Relaxed structures from a DFT study of interstitial H near the interface of HfO2/SiO2 on Si0.75Ge0.25(001) strained to Si

They can include metastable forms and reference structures, such as a clean host or a free molecule. Learned potentials proposed many of the starting structures, and made any amorphous part.

A periodic cell (Ge44H9Hf66O260Si200, charge +1), relaxed in HSE06:
579
Lattice="10.8885 10.8885 0 -10.8885 10.8885 0 1.0626 -0.3853 38.1647" pbc="T T T"
O -8.047 13.646 0.106
O 2.841 13.646 0.104
O -2.573 8.131 0.155
Si -1.413 9.266 0.21
Si -6.846 14.744 0.233
Si 4.041 14.744 0.232
O -2.573 19.018 0.156
Si -1.413 20.154 0.211
Si 1.594 1.742 0.336
Si 1.997 7.059 0.295
Si -6.822 9.388 0.286
Si 4.067 9.389 0.286
Si 1.593 12.63 0.334
Si 1.996 17.948 0.295
Si -3.683 6.981 0.409
Si -3.684 17.869 0.409
Si -1.756 3.562 0.5
Si -3.396 12.685 0.502
Si 7.492 12.685 0.501
Si -1.756 14.451 0.5
Si 0.246 8.137 1.508
Si 0.245 19.025 1.508
Si 3.059 5.501 1.641
Ge -5.304 8.18 1.636
Ge 5.585 8.181 1.636
Ge -8.064 10.941 1.551
Si -2.383 10.933 1.643
Ge 2.824 10.942 1.55
Si 8.505 10.933 1.642
Si -5.217 13.661 1.623
Si 5.671 13.661 1.62
Si 3.059 16.389 1.641
Ge -2.588 5.383 1.742
Ge -2.588 16.272 1.742
Ge 0.06 2.752 1.769
Ge 0.06 13.641 1.768
Si -6.597 12.257 2.939
Si 4.292 12.257 2.937
Ge 1.545 4.212 2.998
Si -1.078 6.783 2.956
Si -9.375 9.522 2.973
Si 1.513 9.523 2.973
Ge -3.879 9.612 2.975
Ge 7.009 9.612 2.975
Ge 1.546 15.1 2.998
Si -1.078 17.671 2.956
Si -3.983 4.093 3.137
Si -6.561 6.801 3.106
Si 4.328 6.801 3.107
Si -3.981 14.981 3.14
Si -1.129 1.288 3.174
Si -1.128 12.177 3.175
Ge -2.489 8.151 4.341
Ge -2.488 19.04 4.341
Si -2.552 2.713 4.42
Si 0.189 5.504 4.438
Si -7.984 8.198 4.367
Si 2.905 8.199 4.366
Si -5.285 10.928 4.378
Si 5.604 10.93 4.377
Ge -7.964 13.619 4.351
Si -2.549 13.601 4.423
Ge 2.927 13.62 4.351
Si 0.191 16.393 4.438
Si -5.248 5.473 4.514
Si 5.641 5.473 4.515
Si -10.637 10.84 4.47
Si 0.253 10.841 4.471
Si 1.558 6.854 5.746
Si -3.92 12.255 5.746
Si 6.969 12.256 5.746
Si 1.559 17.741 5.747
Si 1.579 1.366 5.797
Si -1.17 4.094 5.772
Si 4.248 4.103 5.775
Si -3.854 6.828 5.818
Si 7.034 6.83 5.817
Si -6.613 9.545 5.764
Si -1.153 9.513 5.765
Si 4.275 9.548 5.763
Si 1.583 12.254 5.797
Si -1.164 14.981 5.775
Si 4.251 14.99 5.777
Si -1.153 20.402 5.766
Si 0.192 2.728 7.147
Ge -2.541 10.885 7.125
Ge 8.35 10.888 7.125
Ge -5.287 13.604 7.135
Ge 5.607 13.608 7.138
Si -2.491 5.47 7.168
Ge 2.894 5.478 7.151
Ge 0.174 8.147 7.166
Si -5.241 8.192 7.158
Si 5.65 8.197 7.156
Si -7.936 10.926 7.16
Si 2.957 10.931 7.162
Si 0.204 13.62 7.151
Si -2.488 16.359 7.165
Ge 2.898 16.367 7.152
Ge 0.176 19.035 7.166
Si -1.162 1.365 8.514
Ge -3.9 4.119 8.538
Si 1.516 4.108 8.527
Si -6.577 6.813 8.532
Si 4.308 6.821 8.526
Si -3.89 9.532 8.549
Si 7 9.537 8.549
Ge -9.331 9.568 8.539
Ge 1.559 9.569 8.537
Si -1.156 12.251 8.506
Ge -3.905 15.01 8.528
Si 1.536 14.991 8.538
Si -1.176 6.798 8.59
Si -6.609 12.257 8.573
Si 4.289 12.259 8.575
Si -1.173 17.684 8.59
Si 2.909 2.786 9.869
Si 0.191 5.444 9.941
Si -5.266 5.471 9.939
Si 5.616 5.471 9.929
Ge -7.932 8.169 9.944
Si -2.541 8.181 9.934
Ge 2.956 8.173 9.945
Si 8.354 8.186 9.93
Si -5.216 10.906 9.919
Si 0.136 10.893 9.904
Si 5.688 10.919 9.924
Si 11.019 10.887 9.905
Ge -2.541 13.58 9.925
Ge 8.351 13.583 9.943
Si 2.947 13.684 9.889
Si 0.204 16.336 9.94
Si 1.532 1.393 11.12
Si 1.559 12.277 11.111
Si -1.197 4.111 11.278
Si 4.251 4.128 11.305
Si -3.913 6.829 11.277
Si 1.543 6.811 11.311
Si 6.968 6.837 11.265
Si -1.206 9.544 11.34
Si 9.682 9.539 11.348
Si -6.524 9.551 11.28
Si 4.373 9.559 11.268
Si -1.189 14.983 11.255
Si 4.304 15.001 11.349
Si 1.555 17.692 11.322
Si -3.9 12.227 11.368
Si 6.994 12.229 11.393
Ge 0.156 2.654 12.539
Ge -7.954 10.98 12.489
Ge 2.964 10.995 12.495
Ge 0.195 13.562 12.521
Ge -2.569 5.473 12.684
Si 2.947 5.537 12.693
Ge -5.212 8.187 12.745
Si 0.189 8.177 12.674
Ge 5.684 8.201 12.741
Si -5.322 13.586 12.678
Ge -2.53 16.379 12.653
Si 2.982 16.432 12.694
Si 0.197 19.061 12.676
Si -2.598 10.841 12.786
Si 8.331 10.863 12.796
Si 5.657 13.623 12.758
Si 1.66 9.574 13.847
Ge 1.547 4.073 13.877
Si -9.26 9.588 13.871
Ge 1.583 14.962 13.877
Si -4.137 15.154 13.949
Si -1.051 12.117 13.978
Si -1.16 6.844 14.067
Si -6.637 12.208 14.062
Si 4.286 12.22 14.067
Si 9.759 12.202 14.062
Si -1.155 17.732 14.086
Si -6.656 6.915 14.189
Si 4.192 6.952 14.158
Si 6.976 14.991 14.155
Ge 7.033 9.521 14.346
Ge -3.868 9.507 14.359
H -3.313 14.19 14.892
Si 2.618 2.501 15.225
Si 0.01 5.208 15.224
Si 2.641 13.384 15.234
Si 0.049 16.101 15.219
Si 0.534 0.172 15.296
Si -2.191 2.962 15.318
Si -7.645 8.77 15.345
Si 0.59 11.025 15.284
Si 3.254 8.791 15.352
Si -5.848 10.421 15.384
Si 5.057 10.428 15.392
Si -5.051 5.753 15.453
Si 5.766 5.832 15.455
Si -1.886 13.625 15.476
Si -2.635 7.816 15.636
Si 8.24 7.826 15.636
O 1.547 1.378 15.724
O 1.543 12.273 15.719
O -1.089 4.098 15.776
O -1.051 14.96 15.789
O -3.829 6.743 15.887
O 7.053 6.732 15.872
H 0.777 5.814 16.331
H 0.79 16.698 16.345
O 3.059 3.285 16.57
O 3.047 14.181 16.581
O 0.315 10.233 16.689
O 8.168 13.081 16.656
O 0.301 21.133 16.701
O 2.481 8.653 16.819
H -5.608 10.866 16.787
H 5.299 10.853 16.799
O -2.551 12.955 16.77
O 2.469 19.54 16.815
O 5.095 5.411 16.866
O 5.121 16.28 16.868
O -1.98 8.054 17.122
O -2.001 18.94 17.125
Si 1.282 9.358 17.683
Si 1.275 20.254 17.677
O -4.347 14.442 17.883
Si 2.607 3.356 18.121
Si 2.598 14.263 18.133
O 6.496 14.444 18.053
O 1.099 3.984 18.247
O -0.828 5.902 18.168
Si -2.995 13.61 18.206
Si 7.874 13.602 18.161
O 1.08 14.875 18.25
Si -5.535 15.496 18.241
O -0.832 16.802 18.168
Si 5.328 15.534 18.279
Si -1.091 7.486 18.367
O 0.337 8.246 18.369
Si -1.099 18.387 18.369
O 0.327 19.142 18.363
O -1.639 3.46 18.629
O -8.219 12.768 18.736
O 2.671 12.785 18.744
O -1.645 14.385 18.671
O 3.884 4.149 18.769
Si -0.366 4.48 18.817
O -8.927 10.255 18.836
O 1.96 10.267 18.829
O 3.842 15.09 18.785
Si -0.36 15.399 18.844
O 7.464 12.389 19.119
O -3.491 12.471 19.202
O 6.006 5.487 19.425
O -4.943 5.574 19.449
Si -8.828 11.631 19.691
Si 2.063 11.64 19.691
O -1.869 7.736 19.79
O -1.873 18.632 19.793
O 0.559 1.252 20.053
O -4.234 10.094 20.141
O 6.659 10.072 20.132
O 0.562 12.15 20.055
O -0.166 4.711 20.387
Si -3.369 11.446 20.44
Si 7.527 11.431 20.409
O -0.15 15.635 20.407
O 9.12 11.14 20.601
O -1.768 11.167 20.568
Si -4.51 5.192 20.967
O -7.963 11.458 21.033
O 2.926 11.458 21.031
Si -4.499 16.055 20.97
Si -0.507 1.022 21.22
O -3.07 4.534 21.239
Si -0.508 11.918 21.217
O -3.063 15.399 21.261
Si -1.694 7.981 21.388
Si -1.697 18.872 21.392
Hf -4.899 8.804 21.468
Hf 5.989 8.796 21.462
O 6.375 6.651 21.638
O -5.619 15.047 21.596
O 5.271 15.058 21.595
O -4.514 6.664 21.664
O 3.241 5.757 21.827
O -0.531 8.942 21.76
O -3.799 12.081 21.843
O 7.064 12.091 21.797
O 3.238 16.649 21.833
O -0.534 19.828 21.774
Hf -1.184 4.456 21.996
O -6.74 8.227 22.032
O 4.145 8.223 22.023
Hf -1.177 15.347 22.013
O -0.864 2.407 22.058
O -0.862 13.301 22.058
O -1.578 6.57 22.233
O -3.038 8.561 22.198
O 7.844 8.554 22.203
O -1.582 17.457 22.23
O 2.853 3.142 22.334
O 1.551 7.703 22.308
O 2.853 14.033 22.333
O 1.553 18.596 22.312
Si 3.88 4.369 22.358
Si 3.881 15.26 22.358
O 0.142 0.272 22.5
Si 3.011 7.188 22.528
O 0.127 11.159 22.498
Si 3.012 18.08 22.533
O 5.401 10.259 22.738
O -5.485 10.26 22.753
Hf -7.751 11.921 22.949
Hf 3.137 11.923 22.946
O 0.383 4.8 23.312
Hf 0.692 9.23 23.289
O 0.388 15.695 23.32
Hf 0.694 20.121 23.296
O 2.586 9.956 23.441
Hf -3.317 6.635 23.491
O -8.299 9.956 23.45
Hf -3.318 17.525 23.488
Hf -4.315 11.726 23.723
Hf 6.575 11.732 23.69
O 4.89 12.826 23.74
O -5.998 12.825 23.75
O 1.579 1.816 23.881
O 1.576 12.705 23.875
O 3.832 4.604 24.01
O -4.423 5.01 23.986
O 3.834 15.492 24.012
O -4.423 15.9 23.984
Hf -0.458 1.538 24.117
O -2.04 4.861 24.105
Hf -0.459 12.426 24.121
O -2.037 15.749 24.106
O 3.345 7.214 24.199
O -5.015 7.608 24.206
O 5.872 7.608 24.194
O -2.486 12.871 24.181
O 8.4 12.869 24.163
O 3.345 18.103 24.205
Hf 1.837 3.826 24.34
Hf -6.454 9.191 24.3
Hf 4.434 9.195 24.29
Hf 1.841 14.714 24.345
O 0.568 7.824 24.818
O 0.568 18.712 24.825
Hf -0.471 6.029 24.893
O -2.166 7.437 24.946
O -0.252 10.606 24.899
O 10.635 10.607 24.898
Hf -0.469 16.918 24.9
O -2.169 18.322 24.945
Hf 5.035 5.917 25.15
O -4.678 10.144 25.075
O 6.212 10.15 25.055
O -7.182 11.217 25.232
O 3.704 11.217 25.222
Hf -3.397 14.496 25.181
Hf 7.492 14.493 25.177
Hf 5.037 16.804 25.153
O 0.111 3.061 25.42
O 0.114 13.948 25.423
O 1.37 5.481 25.616
O 1.37 16.368 25.625
O -4.319 12.561 25.707
O 6.571 12.56 25.691
Hf -6.358 13.075 25.882
Hf 4.535 13.072 25.874
O 2.707 3.003 26.054
O 2.71 13.888 26.054
O -5.311 14.895 26.088
O 5.578 14.892 26.089
Hf 2.149 7.312 26.171
O -7.186 8.769 26.195
O 3.701 8.77 26.186
Hf 2.15 18.2 26.177
O -4.196 6.261 26.489
O 6.69 6.264 26.488
O 3.748 6.024 26.667
O -2.287 9.762 26.688
O 8.602 9.76 26.682
O 3.75 16.91 26.671
O -1.106 5.99 26.768
O -1.11 16.879 26.772
Hf -2.593 7.574 26.948
Hf 8.293 7.576 26.948
Hf -4.072 10.632 26.937
Hf 6.819 10.636 26.919
O 1.451 0.767 27.019
O 1.273 9.114 27.033
Hf -0.369 10.422 26.954
Hf 10.521 10.421 26.954
O 1.451 11.655 27.018
O 1.274 20.002 27.037
O -2.909 3.746 27.071
Hf -7.877 10.465 27.079
Hf 3.011 10.464 27.073
O -2.909 14.639 27.074
O -0.965 1.45 27.203
O -0.965 12.339 27.206
Hf 0.93 2.704 27.323
Hf 0.931 13.592 27.326
O -6.203 11.776 27.515
O 4.688 11.773 27.506
O -4.384 8.805 27.73
O 6.501 8.813 27.724
Hf -4.383 4.909 28.059
Hf -4.385 15.802 28.059
O 1.934 6.892 28.226
O -0.92 7.925 28.183
O 1.938 17.783 28.231
O -0.921 18.814 28.185
O 7.255 12.018 28.345
O -0.509 3.906 28.363
O -3.631 12.02 28.355
O -0.508 14.796 28.365
O 2.237 3.775 28.481
Hf -2.021 13.381 28.544
Hf 8.867 13.378 28.542
O 2.238 14.663 28.481
O -5.984 14.556 28.621
O 4.904 14.555 28.622
Hf 3.369 5.461 28.652
O -2.869 6.165 28.706
Hf 3.372 16.348 28.654
O -2.873 17.059 28.707
Hf -0.937 5.849 28.909
Hf -0.94 16.739 28.913
O -5.676 6.383 29.009
O 5.209 6.387 29.006
O -8.127 9.711 29.039
O 2.765 9.708 29.032
O -0.272 10.32 29.032
O 10.615 10.32 29.031
Hf 0.826 8.502 29.138
Hf 0.825 19.391 29.14
Hf -5.298 12.765 29.366
Hf 5.591 12.761 29.364
O 0.915 1.859 29.52
O 0.915 12.748 29.519
Hf -5.123 8.318 29.559
Hf 5.763 8.325 29.554
O -3.597 14.349 29.571
O 7.292 14.345 29.57
O -5.488 10.469 29.806
O 5.398 10.473 29.808
O -7.16 12.388 30.062
O 3.726 12.387 30.058
O 0.172 6.928 30.273
O 0.17 17.815 30.275
Hf 2.35 2.959 30.364
O -1.626 12.753 30.431
O 9.261 12.75 30.43
Hf 2.35 13.848 30.364
O 2.89 5.095 30.535
O -3.512 8.203 30.541
O 7.374 8.207 30.538
O 2.89 15.983 30.537
Hf -7.281 10.356 30.684
Hf 3.603 10.356 30.682
Hf -0.002 11.364 30.744
Hf 10.887 11.364 30.745
O -1.351 4.638 30.916
O -1.352 15.528 30.916
O 0.898 9.349 31.044
O 0.892 20.236 31.047
O -6.481 8.471 31.06
O 4.407 8.472 31.057
O -5.038 13.375 31.407
O 5.85 13.373 31.405
Hf -2.965 14.119 31.562
Hf 7.923 14.118 31.56
O 1.942 0.836 31.761
O 1.059 3.676 31.823
O 1.942 11.726 31.76
O 1.058 14.564 31.823
Si -0.309 4.484 32.129
Si -3.177 8.397 32.106
Si 7.709 8.399 32.103
Si -0.31 15.372 32.129
O 3.505 3.377 32.223
O -3.82 4.912 32.246
O 3.505 14.264 32.223
O -3.819 15.801 32.247
Hf 0.269 7.854 32.302
Hf 0.267 18.741 32.303
O 2.395 7.203 32.421
O -1.719 7.836 32.364
O -1.013 10.975 32.438
O 9.875 10.976 32.439
O 2.394 18.091 32.422
O -1.722 18.724 32.362
O -3.425 9.941 32.485
O 7.462 9.943 32.484
Hf 2.513 5.177 32.616
Hf 2.512 16.065 32.617
Si -6.064 13.477 32.674
Si 4.825 13.476 32.672
O 0.35 5.8 32.775
O -3.078 12.584 32.797
O 7.81 12.586 32.797
O 0.349 16.688 32.776
O -4.384 7.58 32.919
O 6.502 7.581 32.917
O -7.677 9.83 32.861
O 3.21 9.83 32.859
O -6.641 11.998 33.041
O 4.247 11.998 33.041
O 4.728 5.943 33.103
Hf -6.836 7.942 33.125
Hf 4.053 7.943 33.123
Si -2.48 11.125 33.087
Si 8.407 11.126 33.087
Si -8.149 11.352 33.149
Si 2.74 11.352 33.149
O 4.729 16.831 33.105
O -1.118 3.573 33.237
O -1.119 14.461 33.237
Si -4.513 5.93 33.252
Si 6.375 5.931 33.252
O -5.465 14.189 34.012
O 5.423 14.189 34.011
O 0.297 8.702 34.097
O 0.295 19.59 34.098
O 1.916 0.773 34.465
O 1.916 11.662 34.464
O 2.437 5.189 34.577
O 2.436 16.077 34.578
O -3.704 5.831 34.665
O -2.627 10.941 34.711
O 8.26 10.942 34.71
O -3.706 16.722 34.665
Si -0.908 3.417 34.895
Si -0.909 14.306 34.894
O 3.417 7.597 34.979
O 3.415 18.485 34.981
O 0.617 2.87 35.241
O 0.616 13.759 35.24
O -1.263 4.891 35.439
O -1.627 7.447 35.412
O -2.094 13.372 35.431
O 8.795 13.372 35.431
O -1.265 15.78 35.438
O -1.629 18.335 35.413
O 3.482 2.517 35.498
Si -0.133 8.121 35.527
O 3.482 13.406 35.497
Si -5.782 13.663 35.537
Si 5.105 13.664 35.536
Si -0.134 19.009 35.528
Si 1.951 1.941 35.595
Si -2.404 6.044 35.623
Si 2.44 6.437 35.597
Si 1.951 12.83 35.594
Si -2.406 16.933 35.624
Si 2.439 17.325 35.598
Si -3.086 12.113 35.718
Si 7.802 12.114 35.718
O -4.696 12.441 35.666
O 6.192 12.442 35.666
O 0.937 6.968 35.887
O 0.935 17.855 35.887
O -0.079 9.189 36.782
O -5.452 14.65 36.795
O 5.435 14.651 36.794
O -0.08 20.078 36.783
O 1.863 1.242 37.053
O 2.842 5.862 37.069
O -3.024 5.978 37.122
O 1.862 12.131 37.052
O 2.84 16.75 37.07
O -3.024 16.865 37.123
H -5.11 9.578 37.244
H 5.779 9.578 37.245
O -2.783 11.653 37.227
O 8.106 11.653 37.227
H -0.199 3.619 37.349
H -0.199 14.508 37.349
O -6.874 7.908 37.985
O 4.015 7.908 37.984
